Relaxed point defects in LiPtSb2 (P-3m1)

Each is one defect in a periodic cell, named by the atoms that it adds and removes. Nearby atoms may have rearranged, and its site needn't be the most stable one. Unless it was free, the lattice is the bulk crystal's, which may come from another functional.

One interstitial H atom (HLi3Pt3Sb6), relaxed in r2SCAN with the lattice free:
13
Lattice="0 -0.0397 5.5504 6.3311 3.7543 -0.0278 -6.3312 3.7543 -0.0279" pbc="T T T"
Sb -4.221 2.547 1.381
Sb 0.032 2.438 1.546
Sb -2.144 6.193 1.518
Pt 2.11 3.864 2.606
Pt 0.008 7.481 2.646
Pt -2.12 3.727 2.674
H 2.11 2.614 3.749
Sb -2.104 1.278 3.822
Sb -0.008 5.032 3.794
Sb -4.222 4.478 4.169
Li 2.11 3.684 5.411
Li -1.839 3.687 5.487
Li 6.058 3.687 5.487
